Relaxed structures: amorphous SiO2/HfO2 with an oxide layer of 75% Ba and 25% Bi

Each slab has the added oxide between SiO2 below and HfO2 above. Learned potentials melted, quenched and relaxed it. DFT then relaxed only its middle, for up to 12 steps.

A slab (Ba6Bi2Hf24O105Si24), relaxed in r2SCAN:
161
Lattice="10.5 0 0 0 10.5 0 0 0 29" pbc="T T F"
O 5.556 5.339 5.01
O 2.915 6.08 5.037
O 3.831 10.454 5.05
O 4.749 7.971 5.131
O 6.627 9.704 5.154
O 1.243 9.675 5.284
Si 4.431 6.442 5.516
O 7.293 3.114 5.562
O 9.223 9.119 5.552
Si 5.069 9.499 5.589
O 1.045 4.351 5.671
O 0.517 7.113 5.669
Si 2.395 0.167 5.848
O 1.891 1.73 5.903
Si 1.555 5.878 5.926
O 9.864 2.401 5.974
Si 6.113 4.17 6.009
Si 0.204 8.68 6.061
Si 7.862 9.688 6.23
Si 0.844 2.901 6.407
Si 8.362 2.306 6.54
O 4.822 3.277 6.481
O 8.015 0.734 6.719
O 4.457 6.346 7.13
O 5.171 9.845 7.188
O 6.718 4.893 7.347
O 2.683 10.059 7.335
O 7.599 8.615 7.445
O 1.917 5.953 7.508
O 0.293 8.938 7.668
O 8.348 3.036 8.011
O 0.941 3.118 8.021
Si 4.509 2.993 8.06
Si 3.371 5.82 8.193
Si 4.021 10.445 8.17
O 3.85 1.557 8.259
Si 7.117 3.914 8.591
O 3.652 4.265 8.61
O 5.89 2.906 8.893
Si 7.73 8.544 9.054
Si 0.176 8.873 9.249
O 3.525 6.732 9.513
O 9.253 8.143 9.534
O 3.839 9.461 9.467
Si 0.808 3.526 9.61
O 7.206 9.973 9.594
O 6.895 7.324 9.73
O 7.335 4.731 9.94
O 1.444 8.156 9.928
O 10.217 4.729 10.019
O 0.017 2.21 10.127
O 10.488 10.22 10.116
Si 3.079 8.179 10.176
O 2.061 3.8 10.512
Si 7.177 6.106 10.765
Si 0.536 0.981 10.981
Si 6.937 10.47 11.139
O 7.704 1.415 11.264
O 2.06 0.786 11.369
Si 9.745 4.931 11.55
O 5.43 0.01 11.624
O 8.609 6.134 11.603
O 3.356 8.034 11.739
O 6.011 6.139 11.872
O 7.606 9.248 12.045
O 8.997 3.599 12.195
Ba 3.314 5.009 12.184
O 10.097 1.114 12.347
Si 8.714 1.993 12.365
O 0.402 5.482 12.574
Ba 10.056 8.621 12.599
Bi 5.676 8.295 12.667
Bi 3.096 0.269 13.136
O 8.125 1.75 13.846
O 3.163 2.289 13.91
O 1.321 10.132 14.033
Si 0.397 5.721 14.292
O 6.714 7.495 14.413
Ba 7.438 5.029 14.49
O 10.219 7.147 14.586
O 1.998 5.873 14.658
O 4.748 4.624 14.793
O 10.101 4.47 14.875
O 6.523 10.297 15.076
Si 7.285 1.233 15.18
Ba 0.652 2.167 15.264
O 6.232 2.429 15.411
Hf 4.177 2.621 15.639
O 4.197 7.663 15.673
Hf 3.615 5.646 15.969
Ba 1.634 8.53 15.963
Hf 6.007 8.534 15.967
O 3.24 0.775 16.187
O 8.48 1.167 16.288
O 2.858 3.823 16.471
O 7.437 7.816 17.118
O 4.914 5.661 17.618
O 5.271 9.512 17.744
O 4.757 2.195 17.776
O 0.11 2.388 17.848
O 10.287 9.773 17.886
Hf 3.754 0.342 18.018
O 9.727 6.382 18.076
Hf 8.979 1.207 18.224
O 2.273 6.515 18.165
Hf 8.931 8.254 18.343
O 2.518 9.27 18.358
O 7.609 2.571 18.834
O 7.826 10.133 18.793
Hf 3.894 5.874 19.213
Ba 7.577 5.318 19.273
Hf 0.708 5.995 19.338
O 2.306 1.105 19.356
Hf 5.763 2.43 19.418
Hf 1.133 2.76 19.505
Hf 6.211 9.146 19.519
Hf 1.056 9.837 19.488
O 2.259 4.433 19.559
O 7.69 7.796 19.821
O 5.104 0.577 19.926
O 4.801 7.617 19.949
O 0.079 7.936 19.923
O 10.224 0.916 19.991
O 5.037 4.239 19.97
O 10.165 4.294 19.978
O 0.969 2.512 21.619
O 6.219 2.512 21.617
O 0.97 6.012 21.621
O 6.22 6.014 21.619
O 0.973 9.507 21.624
O 6.22 9.51 21.62
O 3.692 2.52 21.813
O 8.941 2.511 21.811
O 3.691 6.023 21.815
O 8.943 6.015 21.815
O 3.692 9.517 21.815
O 8.944 9.511 21.814
Hf 4.807 0.768 22.101
Hf 10.058 0.762 22.102
Hf 4.807 4.271 22.101
Hf 10.057 4.263 22.102
Hf 4.81 7.769 22.103
Hf 10.061 7.763 22.107
Hf 2.222 2.518 23.203
Hf 7.47 2.511 23.202
Hf 2.222 6.019 23.207
Hf 7.472 6.013 23.204
Hf 2.224 9.516 23.208
Hf 7.473 9.511 23.204
O 0.926 0.768 23.577
O 3.368 0.77 23.626
O 6.175 0.766 23.576
O 8.617 0.762 23.626
O 0.926 4.269 23.577
O 3.368 4.27 23.627
O 6.176 4.267 23.575
O 8.617 4.26 23.625
O 0.93 7.763 23.582
O 3.374 7.771 23.634
O 6.18 7.764 23.577
O 8.622 7.764 23.632

A slab (Ba6Bi2Hf24O105Si24), relaxed in r2SCAN:
161
Lattice="10.5 0 0 0 10.5 0 0 0 29" pbc="T T F"
O 7.792 6.409 5.058
O 9.318 0.576 5.171
O 4.4 3.028 5.248
O 6.5 4.325 5.21
O 5.131 6.697 5.166
O 0.735 9.336 5.195
O 9.634 3.344 5.341
O 1.735 3.892 5.433
O 7.236 1.981 5.496
O 10.344 5.91 5.549
O 2.828 7.731 5.455
Si 6.416 5.857 5.632
Si 8.843 1.992 5.831
Si 5.953 2.95 5.812
O 9.013 8.357 5.811
Si 9.833 9.723 5.907
Si 0.259 4.372 5.952
Si 9.035 6.769 6.013
Si 2.049 9.017 6.053
Si 3.193 3.701 6.161
O 2.794 10.474 6.16
Si 3.943 6.858 6.268
O 3.531 5.275 6.642
O 3.059 2.506 7.283
O 6.294 5.914 7.261
O 9.304 1.963 7.4
O 5.747 2.725 7.401
Si 2.815 0.906 7.513
O 4.352 7.884 7.504
O 1.593 8.544 7.535
O 9.842 10.011 7.508
O 0.318 4.396 7.579
O 8.743 6.346 7.586
Si 10.226 0.905 8.234
O 1.346 0.961 8.204
O 3.918 0.04 8.398
Si 7.461 5.685 8.364
O 7.516 4.09 8.681
Si 4.272 8.97 8.725
Si 6.33 2.99 8.886
O 1.463 6.312 9.023
Si 1.605 7.917 9.003
Si 0.622 4.9 9.119
O 7.044 1.663 9.531
O 5.7 9.028 9.459
O 6.901 6.467 9.636
O 3.054 8.351 9.673
O 9.855 0.973 9.766
O 1.533 3.752 9.794
O 5.2 3.526 9.872
O 0.438 8.568 9.89
O 9.887 5.213 10.197
O 8.283 8.786 10.319
Si 6.714 8.992 10.716
Si 9.755 8.688 10.991
Si 7.151 1.412 11.132
Si 6.443 6.229 11.171
Si 1.91 3.334 11.34
Si 10.09 1.099 11.355
O 3.448 2.77 11.474
O 5.158 5.327 11.501
O 6.656 10.405 11.497
Si 4.939 3.576 11.584
O 0.854 2.057 11.698
Si 9.412 5.679 11.736
O 6.202 7.773 11.687
O 8.629 1.707 11.8
O 7.765 5.598 11.843
O 6.184 2.444 11.873
O 9.858 7.298 11.854
O 10.107 10.027 11.858
O 1.845 4.597 12.303
Ba 2.342 7.293 12.419
O 9.791 4.87 13.037
O 4.939 3.709 13.317
O 2.232 9.758 13.368
Ba 7.734 3.408 14.026
Ba 3.484 1.38 14.191
Bi 0.909 3.997 14.681
O 1.324 7.387 14.679
Bi 4.579 5.145 14.768
O 0.856 1.924 14.86
Hf 1.524 9.28 15.097
O 8.212 1.36 15.152
O 3.134 3.825 15.342
O 6.125 4.44 15.95
O 9.67 3.824 16.024
Ba 9.797 6.662 16.077
O 3.141 9.697 16.098
O 10.492 10.022 16.19
Hf 9.67 1.532 16.326
Ba 6.5 9.483 17.511
O 8.773 0.317 17.828
O 5.238 2.391 17.814
O 0.86 5.376 17.771
O 4.479 7.684 17.809
O 0.68 2.49 17.893
O 8.358 2.717 17.931
Ba 3.063 3.937 17.907
Hf 6.595 3.87 17.942
O 1.187 7.99 17.864
O 8.695 8.039 17.913
Hf 3.03 9.091 18.081
O 8.158 5.335 18.188
Hf 9.902 4.126 18.395
Hf 10.208 9.461 18.402
O 1.554 10.456 18.561
O 4.321 10.418 18.676
O 5.385 5.141 18.769
Hf 1.242 6.65 19.515
Hf 8.311 1.423 19.601
Hf 1.141 1.544 19.641
Hf 5.017 1.486 19.604
Hf 4.643 6.766 19.582
Hf 8.41 6.87 19.552
O 6.697 0.307 19.679
O 2.915 5.635 19.714
O 10.028 5.562 19.905
O 6.555 7.676 19.941
O 10.004 0.292 19.99
O 3.044 2.358 19.962
O 6.659 2.91 19.995
O 10.081 8.116 20.042
O 2.969 8.166 20.006
O 10.005 2.89 20.087
O 1.297 1.66 21.72
O 4.795 1.661 21.72
O 8.296 1.662 21.722
O 1.297 6.912 21.712
O 4.798 6.913 21.712
O 8.299 6.913 21.714
O 1.298 4.187 21.91
O 4.794 4.187 21.907
O 8.296 4.189 21.91
O 1.297 9.439 21.91
O 4.802 9.44 21.909
O 8.3 9.442 21.906
Hf 3.046 3.07 22.202
Hf 6.545 3.073 22.199
Hf 10.046 3.072 22.201
Hf 3.05 8.324 22.192
Hf 6.551 8.324 22.193
Hf 10.048 8.324 22.195
Hf 1.298 0.407 23.304
Hf 4.8 0.408 23.303
Hf 8.299 0.408 23.303
Hf 1.299 5.66 23.297
Hf 4.796 5.66 23.295
Hf 8.297 5.661 23.297
O 3.045 1.701 23.678
O 6.543 1.705 23.676
O 10.049 1.703 23.676
O 3.048 4.511 23.727
O 6.545 4.515 23.721
O 10.046 4.513 23.724
O 3.046 6.953 23.665
O 6.548 6.956 23.667
O 10.05 6.954 23.669
O 3.05 9.758 23.723
O 6.552 9.761 23.725
O 10.046 9.759 23.728

A slab (Ba6Bi2Hf24O105Si24), relaxed in r2SCAN:
161
Lattice="10.5 0 0 0 10.5 0 0 0 30" pbc="T T F"
O 3.676 7.601 5.343
O 3.082 10.198 5.476
O 2.122 2.226 5.639
O 2.661 4.949 5.633
O 5.307 5.463 5.558
O 0.123 4.007 5.834
O 5.762 9.239 5.849
Si 3.829 6.07 5.94
Si 4.127 9.036 6.022
O 0.396 0.261 6.067
O 7.866 4.524 6.091
O 7.292 7.121 6.083
O 8.358 9.813 6.146
Si 1.979 0.696 6.215
O 8.884 2.026 6.192
Si 1.704 3.715 6.196
Si 6.698 5.622 6.439
Si 9.169 3.607 6.516
Si 7.172 8.71 6.515
Si 9.377 0.523 6.645
O 3.804 6.419 7.522
O 4.008 9.13 7.638
O 2.336 0.606 7.81
O 1.901 3.538 7.798
O 6.119 5.39 7.99
O 9.402 3.874 8.102
O 7.287 8.563 8.149
O 9.405 0.626 8.272
O 8.967 6.445 8.385
Si 3.455 10.267 8.634
Si 4.685 5.792 8.714
Si 9.754 5.168 9.007
O 0.86 5.498 9.059
Si 8.414 7.812 9.06
O 4.608 0.813 9.156
Si 2.06 4.37 9.201
O 3.649 4.724 9.311
O 9.752 8.716 9.304
Si 9.515 10.305 9.629
O 4.976 6.899 9.883
O 2.729 9.521 9.878
O 8.075 10.315 10.277
O 7.758 7.234 10.424
O 9.42 4.781 10.512
O 0.121 0.385 10.604
Si 4.66 1.339 10.721
O 1.763 3.887 10.729
O 6.207 1.382 11.074
O 3.959 2.729 11.051
O 5.951 9.216 11.088
Si 5.215 7.773 11.239
Si 6.949 10.47 11.382
Si 3.003 9.543 11.486
Ba 0.665 6.954 11.686
O 3.947 0.299 11.758
O 3.725 8.134 11.845
Si 2.581 3.039 11.89
O 8.803 2.603 11.982
Si 9.094 4.206 12.031
Si 7.68 6.726 12.007
Si 0.666 0.53 12.129
O 1.655 1.758 12.109
O 7.711 5.091 12.26
O 6.064 6.958 12.345
O 1.599 9.662 12.297
O 7.592 0.194 12.826
O 8.792 7.515 12.778
O 10.26 4.701 12.982
O 10.018 0.648 13.229
Si 8.573 1.501 13.226
O 2.965 3.61 13.334
O 1.585 6.788 13.764
Ba 5.783 4.394 14.312
O 7.972 2.258 14.443
Hf 0.778 5.364 14.832
O 3.137 1.357 14.993
Si 2.679 2.896 14.976
O 1.143 3.324 15.191
Ba 9.298 8.652 15.224
Ba 3.292 8.225 15.6
O 3.765 3.739 15.837
O 9.938 6.187 15.935
Bi 5.209 1.213 16.087
O 7.336 4.605 16.127
O 4.941 6.269 16.142
O 9.845 0.307 16.337
O 2.026 5.764 16.33
O 1.058 8.487 16.512
Ba 9.138 2.808 16.738
O 5.078 9.819 16.734
Bi 6.788 6.231 17.177
Hf 3.57 5.084 17.545
Hf 0.434 10.044 17.739
Hf 0.588 6.676 17.757
O 5.526 2.118 17.913
O 9.65 8.185 18.075
O 10.367 4.816 18.346
O 1.412 1.196 18.438
O 5.572 5.09 18.512
O 2.549 6.591 18.549
O 2.695 3.724 18.562
O 2.133 9.192 18.937
O 9.527 10.378 19.232
O 9.373 2.856 19.442
Hf 0.98 3.05 19.387
Ba 5.71 9.684 19.553
Hf 5.42 2.572 19.862
O 7.955 6.691 19.922
O 0.276 6.81 19.972
O 3.95 1.344 20.142
Hf 9.386 8.389 20.097
O 7.066 1.53 20.248
Hf 9.346 5.046 20.242
Hf 2.231 0.291 20.341
O 4.482 7.065 20.286
Hf 2.497 7.699 20.311
Hf 5.919 5.759 20.505
Hf 9.017 1.186 20.608
O 0.697 1.595 20.825
O 4.625 4.186 20.791
O 0.58 4.271 20.927
O 7.518 4.295 20.858
O 0.701 9.184 20.95
O 3.63 9.32 20.923
O 7.856 9.406 20.91
O 2.355 0.238 22.521
O 5.855 0.24 22.515
O 9.346 0.24 22.517
O 2.357 5.489 22.525
O 5.859 5.492 22.527
O 9.348 5.49 22.529
O 2.359 2.961 22.714
O 5.856 2.963 22.719
O 9.354 2.964 22.717
O 2.358 8.21 22.716
O 5.861 8.21 22.72
O 9.357 8.21 22.716
Hf 0.607 4.077 23.006
Hf 4.108 4.077 23.007
Hf 7.605 4.08 23.01
Hf 0.607 9.325 23.002
Hf 4.11 9.324 23
Hf 7.607 9.326 23.001
Hf 2.357 1.488 24.104
Hf 5.856 1.486 24.104
Hf 9.353 1.489 24.103
Hf 2.358 6.74 24.108
Hf 5.859 6.739 24.113
Hf 9.356 6.74 24.112
O 0.6 0.193 24.473
O 4.109 0.19 24.474
O 7.602 0.193 24.475
O 0.608 2.633 24.526
O 4.104 2.632 24.533
O 7.605 2.635 24.533
O 0.608 5.443 24.48
O 4.107 5.442 24.482
O 7.604 5.443 24.491
O 0.608 7.886 24.531
O 4.108 7.885 24.531
O 7.61 7.888 24.535

A slab (Ba6Bi2Hf24O105Si24), relaxed in r2SCAN:
161
Lattice="10.5 0 0 0 10.5 0 0 0 30" pbc="T T F"
O 2.317 4.683 5.331
O 4.77 3.497 5.524
O 10.159 4.002 5.493
O 4.715 6.122 5.602
O 7.372 3.883 5.883
Si 3.841 4.795 5.923
O 1.594 2.268 6.105
Si 1.159 3.825 6.12
O 6.919 7.622 6.135
O 6.469 1.469 6.357
Si 6.066 3.047 6.407
Si 8.874 3.632 6.445
O 2.811 0.039 6.477
O 8.157 9.908 6.478
Si 5.41 7.195 6.612
O 8.982 2.022 6.738
O 4.389 8.449 6.68
O 9.612 7.793 6.892
Si 7.846 0.887 7.034
Si 8.081 8.376 7.019
Si 2.26 1.358 7.254
Si 3.17 9.232 7.371
O 3.602 4.779 7.522
O 1.856 8.238 7.537
O 1.033 4.197 7.706
O 8.996 4.578 7.768
O 5.712 3.369 7.979
Si 0.318 7.854 8.013
O 3.384 2.216 8.066
O 5.585 6.609 8.127
O 1.217 0.791 8.356
Si 4.162 3.597 8.465
O 7.768 0.681 8.62
Si 10.361 4.846 8.62
O 7.567 8.204 8.579
O 3.718 9.927 8.747
O 0.245 6.421 8.786
O 10.392 9.069 8.989
Si 7.525 9.723 9.449
Si 0.638 10.487 9.647
Si 5.582 6.77 9.786
O 3.578 3.779 9.931
O 6.009 9.915 9.925
O 10.298 4.117 10.047
O 4.387 7.827 10.137
Si 4.468 9.46 10.095
O 10.364 1.374 10.392
O 5.324 5.379 10.608
O 8.481 9.567 10.726
O 6.773 7.252 10.809
O 1.362 9.858 10.883
Si 10.489 2.857 11.052
Si 4.579 4.041 11.144
O 5.553 2.817 11.313
Bi 8.789 7.424 11.36
O 4.029 10.213 11.434
O 1.35 3.125 11.919
O 9.229 2.935 12.101
O 3.703 4.43 12.449
Bi 6.67 1.501 12.467
Ba 10.274 10.238 12.765
Si 2.239 3.923 13.054
Si 4.071 10.056 13.06
O 8.554 5.43 13.169
O 8.529 8.237 13.217
Si 8.599 3.852 13.329
Ba 5.751 6.6 13.373
O 4.427 8.579 13.516
O 2.561 0.09 13.561
O 5.126 0.698 13.641
O 7.066 3.295 13.562
O 1.591 5.117 13.846
O 2.722 2.752 14.135
O 8.553 0.946 14.522
Si 2.244 1.279 14.605
O 0.63 1.365 14.741
O 9.432 3.416 14.698
Ba 10.337 6.796 14.923
Si 9.649 1.867 15.263
O 2.867 0.936 16.025
Ba 7.546 9.826 16.298
Ba 7.06 3.726 16.362
Ba 2.632 4.507 16.4
O 9.92 9.029 16.609
O 5.213 5.418 16.739
O 0.279 5.498 16.834
O 4.888 9.623 16.766
Si 4.191 0.572 16.887
O 9.518 1.822 16.859
O 5.16 1.875 16.877
O 3.681 0.516 18.464
Hf 10.415 8.901 18.479
O 0.802 0.367 18.63
O 1.231 3.713 18.582
O 3.888 3.851 18.619
O 9.113 3.948 18.56
O 9.134 7.207 18.561
O 1.224 7.372 18.591
O 3.893 7.373 18.562
O 6.419 7.494 18.556
O 6.343 0.355 18.688
O 6.395 3.803 18.737
Hf 5.093 5.678 18.736
Hf 10.356 2.231 18.763
Hf 10.371 5.606 18.767
Hf 5.042 9.032 18.875
Hf 5.049 2.199 19.053
O 8.785 9.392 19.659
O 8.803 1.933 20.005
Hf 2.254 0.349 20.138
Hf 7.753 7.334 20.082
Hf 2.497 7.37 20.14
Hf 7.568 0.339 20.246
Hf 2.5 3.882 20.184
Hf 7.796 3.92 20.169
O 3.617 5.625 20.32
O 3.583 9.207 20.275
O 3.554 2.065 20.425
O 8.868 5.617 20.44
O 1.098 5.576 20.54
O 6.37 5.678 20.497
O 1.005 2.111 20.591
O 1.064 9.11 20.59
O 6.333 9.07 20.623
O 6.322 2.116 20.667
O 2.213 0.36 22.265
O 7.465 0.353 22.273
O 2.212 3.861 22.269
O 7.462 3.858 22.273
O 2.207 7.369 22.267
O 7.459 7.357 22.271
O 4.939 0.359 22.466
O 10.188 0.36 22.46
O 4.939 3.86 22.466
O 10.186 3.861 22.461
O 4.934 7.36 22.463
O 10.183 7.362 22.461
Hf 0.803 9.111 22.749
Hf 0.804 2.111 22.75
Hf 6.054 2.109 22.759
Hf 0.8 5.613 22.752
Hf 6.051 5.612 22.757
Hf 6.052 9.109 22.756
Hf 3.467 0.358 23.851
Hf 8.722 0.357 23.852
Hf 3.467 3.859 23.853
Hf 8.719 3.858 23.854
Hf 3.464 7.361 23.852
Hf 8.717 7.359 23.853
O 2.175 2.112 24.222
O 7.428 2.111 24.228
O 2.171 5.615 24.223
O 7.425 5.612 24.227
O 2.174 9.116 24.223
O 7.425 9.109 24.229
O 4.615 2.109 24.279
O 9.868 2.108 24.274
O 4.612 5.61 24.279
O 9.865 5.61 24.276
O 4.615 9.107 24.279
O 9.867 9.11 24.276

A slab (Ba6Bi2Hf24O105Si24), relaxed in r2SCAN:
161
Lattice="10.5 0 0 0 10.5 0 0 0 30" pbc="T T F"
O 1.498 8.148 5.325
O 9.318 9.075 5.427
O 4.139 8.991 5.454
O 3.448 6.298 5.745
O 6.758 9.815 5.694
Si 2.994 7.885 5.928
Si 0.307 8.926 6.116
O 0.81 10.486 6.219
Si 5.265 9.789 6.38
Si 8.231 9.89 6.353
O 5.073 0.924 6.555
O 8.931 0.849 6.744
O 4.364 3.748 6.785
O 0.397 2.699 6.997
Si 3.603 5.219 7.005
Si 0.012 1.104 7.107
Si 4.455 2.186 7.392
O 2.082 4.79 7.436
O 2.825 8.132 7.535
O 10.45 8.149 7.534
O 2.952 1.601 7.59
O 5.263 8.869 7.758
O 8.076 9.159 7.786
Si 1.056 3.74 8.106
O 4.382 6.175 8.113
O 8.307 6.559 8.205
Si 4.171 7.804 8.394
Si 9.045 8.014 8.364
O 0.596 0.721 8.605
O 5.297 2.321 8.791
Si 2.056 1.378 8.924
O 6.665 4.502 8.906
O 10.365 4.466 8.912
O 1.792 2.913 9.312
Si 7.405 5.893 9.403
Si 5.748 3.505 9.82
O 6.389 6.965 9.935
O 9.245 8.412 9.885
O 4.038 8.552 9.9
O 2.821 0.442 10.002
Ba 8.214 0.432 10.182
Si 9.629 4.136 10.344
O 9.345 2.577 10.455
O 4.554 4.333 10.528
O 8.424 5.222 10.501
Si 3.782 9.917 10.831
O 6.377 2.554 11.018
O 2.462 5.561 11.332
O 5.127 0.265 11.432
O 0.537 7.285 11.376
Si 9.709 8.25 11.471
O 0.105 4.569 11.58
Si 3.335 4.2 11.658
O 2.697 2.793 11.793
O 9.935 9.798 11.858
Si 0.996 5.863 11.964
Ba 5.326 6.905 12.111
O 3.066 9.28 12.117
Si 5.861 1.568 12.242
Ba 0.608 1.661 12.432
O 8.575 7.576 12.361
O 7.268 1.081 12.966
O 3.969 4.706 13.095
O 5.035 2.336 13.38
O 8.857 3.253 13.562
O 6.391 4.634 13.63
O 0.951 5.841 13.596
Si 2.786 9.284 13.752
Si 5.031 3.861 14.021
Bi 8.325 5.262 14.109
O 1.505 8.336 14.08
O 2.483 0.246 14.243
Si 8.234 1.895 14.185
O 6.484 7.488 14.318
O 4.037 8.386 14.319
Ba 8.508 9.054 14.412
O 9.473 0.925 14.509
Si 1.109 6.933 14.811
Si 5.304 7.983 15.28
O 7.295 2.186 15.468
O 4.527 3.939 15.548
O 10.183 7.235 15.512
O 2.175 6.379 15.886
O 5.717 9.337 16.069
Ba 1.2 1.069 16.246
O 7.866 5.009 16.196
O 5.021 6.713 16.308
O 9.798 2.99 16.779
Hf 3.383 5.072 16.764
O 7.873 8.107 17.06
Hf 7.842 3.02 17.22
O 2.107 3.631 17.256
Hf 6.765 6.294 17.448
Bi 9.926 7.828 17.73
Hf 6.356 9.661 17.923
O 0.148 9.895 17.945
O 7.217 1.159 18.197
Hf 0.357 3.527 18.348
O 6.665 4.398 18.279
O 4.018 5.367 18.621
O 4.616 10.314 18.617
O 5.814 7.688 18.734
O 0.498 5.496 18.79
O 0.972 1.79 19.123
O 8.899 3.252 19.175
O 7.983 6.433 19.157
O 7.563 9.474 19.648
O 2.961 8.078 19.826
Hf 0.496 10.445 19.89
Hf 7.65 4.534 20.148
O 0.024 8.308 20.081
Ba 3.988 2.825 20.209
Hf 4.133 6.574 20.242
Hf 7.474 1.127 20.289
Hf 4.071 9.663 20.382
O 6.556 2.898 20.474
Hf 0.596 6.476 20.502
Hf 7.14 7.748 20.504
O 2.341 0.113 20.866
O 9.356 0.498 20.87
O 5.977 5.67 20.893
O 5.725 0.402 20.986
O 9.376 5.478 21.025
O 2.424 5.588 20.953
O 5.349 8.237 21.059
O 0.583 1.649 22.6
O 4.068 1.642 22.594
O 7.588 1.644 22.599
O 0.585 6.898 22.595
O 4.085 6.894 22.598
O 7.566 6.897 22.599
O 0.579 4.375 22.797
O 4.077 4.365 22.781
O 7.573 4.371 22.787
O 0.583 9.621 22.787
O 4.081 9.617 22.789
O 7.585 9.621 22.797
Hf 2.332 0.239 23.08
Hf 5.831 0.232 23.078
Hf 9.335 0.24 23.086
Hf 2.331 5.488 23.078
Hf 5.823 5.491 23.082
Hf 9.326 5.486 23.08
Hf 0.579 2.902 24.183
Hf 4.075 2.901 24.175
Hf 7.576 2.904 24.178
Hf 0.583 8.155 24.177
Hf 4.08 8.151 24.182
Hf 7.58 8.15 24.183
O 5.826 1.61 24.542
O 2.333 6.861 24.549
O 9.328 6.861 24.546
O 2.327 1.61 24.555
O 9.333 1.612 24.557
O 2.333 4.053 24.606
O 5.823 4.051 24.606
O 9.321 4.052 24.605
O 5.825 6.859 24.56
O 2.33 9.303 24.608
O 5.83 9.301 24.609
O 9.335 9.301 24.609

A slab (Ba6Bi2Hf24O105Si24), relaxed in r2SCAN:
161
Lattice="10.5 0 0 0 10.5 0 0 0 30" pbc="T T F"
O 9.98 6.447 5.306
O 8.835 9.25 5.327
O 8.344 1.584 5.734
O 1.002 4.284 5.653
Si 9.176 7.733 5.945
O 8.813 4.104 6.048
O 4.013 0.08 6.108
O 3.7 4.014 6.07
Si 10.143 5.045 6.147
O 7.734 7.048 6.137
O 5.351 8.254 6.101
O 2.123 1.965 6.173
Si 8.335 0.041 6.256
O 6.27 3.27 6.318
Si 2.203 3.553 6.478
O 1.362 9.98 6.532
Si 7.845 2.907 6.569
O 6.756 10.362 6.595
O 5.545 5.747 6.688
Si 5.262 9.753 6.724
Si 2.582 0.539 6.761
Si 6.294 7.138 6.818
Si 5.084 4.227 6.886
O 10.095 8.07 7.242
O 9.394 0.018 7.511
Si 0.196 9.522 7.597
O 10.331 5.324 7.749
O 1.98 3.914 8.066
O 7.871 2.614 8.184
O 4.989 9.603 8.311
O 2.798 0.661 8.36
O 6.611 7.559 8.365
O 4.756 4.007 8.456
Si 0.583 4.335 8.796
O 10.26 2.956 8.969
O 0.914 9.46 9.046
O 7.995 4.91 9.139
Si 8.612 3.335 9.422
Si 7.491 6.462 9.406
O 5.066 1.503 9.655
Si 2.102 10.398 9.665
Si 4.737 3.095 9.805
Si 4.972 10.326 9.768
O 8.907 7.145 9.87
O 0.596 5.396 10.064
O 3.47 9.876 10.37
O 6.415 6.353 10.628
O 3.376 3.283 10.676
Si 10.248 6.655 10.713
O 5.907 3.715 10.783
O 8.49 2.825 10.907
O 6.027 9.883 10.861
O 1.167 0.327 10.955
O 0.535 8.05 11.028
Si 5.919 5.14 11.617
Si 0.259 9.576 11.628
O 9.21 10.011 11.747
O 4.312 5.437 11.867
Si 3.356 4.093 12.142
O 9.779 6.104 12.148
Ba 6.692 1.503 12.341
Bi 7.734 8.515 12.351
O 1.916 4.383 12.645
Ba 0.018 2.895 12.771
O 6.753 5.158 12.955
Ba 4.355 8.071 12.984
O 4.252 3.124 13.149
O 0.869 9.486 13.098
O 6.641 9.63 13.612
Si 9.803 6.337 13.778
O 8.653 7.456 14.112
O 0.724 7.08 14.267
O 9.592 4.885 14.399
Si 1.194 8.633 14.454
O 2.778 9.009 14.614
Si 4.451 2.928 14.781
O 4.589 6.255 14.841
O 1.094 1.875 15.037
O 4.074 1.394 15.112
O 6.036 3.215 15.102
Bi 6.809 5.283 15.232
Hf 2.255 0.44 15.535
O 0.57 9.494 15.647
O 3.563 3.987 15.653
Si 3.924 5.539 16.167
Ba 0.592 4.165 16.409
Ba 8.892 8.616 16.685
O 2.609 5.946 17.012
O 5.309 5.573 17.075
O 8.7 5.991 17.106
O 2.685 0.336 17.394
Ba 5.48 1.215 17.883
O 7.667 10.253 18.46
O 0.205 2.393 18.711
O 3.351 2.487 18.721
O 7.634 2.479 18.668
O 7.247 7.695 18.707
O 0.125 10.335 18.74
O 0.364 5.126 18.756
O 0.2 7.596 18.786
O 3.759 7.768 18.764
Hf 5.515 6.537 18.922
Hf 1.817 1.116 19.01
Hf 8.98 6.212 19.053
Hf 2.086 6.302 19.13
Hf 9.025 1.038 19.203
O 6.912 5.224 19.417
O 4.028 5.282 19.463
O 5.412 10.061 20.034
Hf 7.242 9.051 20.225
Hf 7.355 3.537 20.323
Hf 0.273 3.733 20.321
Hf 0.215 8.923 20.288
O 2.163 10.086 20.272
Hf 3.617 3.555 20.352
Hf 3.827 8.924 20.388
O 9.064 4.773 20.507
O 1.951 4.842 20.597
O 5.488 2.718 20.712
O 8.971 7.606 20.733
O 8.961 10.127 20.677
O 1.904 2.283 20.817
O 9.042 2.285 20.845
O 1.977 7.578 20.772
O 5.522 7.557 20.793
O 0.237 3.494 22.455
O 3.735 3.492 22.459
O 7.24 3.497 22.461
O 0.241 8.743 22.468
O 3.75 8.746 22.466
O 7.246 8.748 22.471
O 0.242 0.969 22.649
O 3.741 0.97 22.656
O 7.242 0.973 22.662
O 0.242 6.222 22.654
O 3.741 6.223 22.653
O 7.241 6.224 22.66
Hf 1.991 2.088 22.94
Hf 5.491 2.088 22.947
Hf 8.993 2.089 22.943
Hf 1.992 7.339 22.948
Hf 5.493 7.34 22.953
Hf 8.993 7.342 22.953
Hf 0.239 4.752 24.038
Hf 3.738 4.753 24.04
Hf 7.24 4.753 24.045
Hf 0.244 10.006 24.046
Hf 3.743 10.004 24.047
Hf 7.243 10.006 24.052
O 1.988 3.463 24.409
O 5.489 3.463 24.414
O 8.991 3.464 24.412
O 1.995 8.714 24.417
O 5.494 8.716 24.422
O 8.993 8.715 24.425
O 1.99 0.656 24.471
O 5.49 0.656 24.476
O 8.997 0.657 24.473
O 1.99 5.902 24.469
O 5.487 5.902 24.476
O 8.992 5.903 24.473
